Relaxed structures from a DFT study of gaseous RhF3; name: rhodium trifluoride

They can include metastable forms and fragments. An ion may have rearranged or come apart. Learned potentials proposed many of the starting structures.

The neutral form of RhF3 (3 F and 1 Rh atoms, triplet), relaxed in ωB97X-D3(BJ):
4
pbc="F F F"
Rh 0.077 -0.173 0.258
F -0.367 0.825 -1.227
F -1.481 -0.025 1.175
F 1.771 -0.628 -0.206

The cation of RhF3 (3 F and 1 Rh atoms, charge +1, doublet), relaxed in ωB97X-D3(BJ):
4
pbc="F F F"
Rh -0.001 0.001 0
F -0.537 0.637 -1.545
F -1.107 -0.058 1.361
F 1.645 -0.58 0.184

The anion of RhF3 (3 F and 1 Rh atoms, charge -1, doublet), relaxed in ωB97X-D3(BJ):
4
pbc="F F F"
Rh 0.087 -0.236 0.318
F -0.328 0.887 -1.199
F -1.626 0.024 1.175
F 1.867 -0.675 -0.295
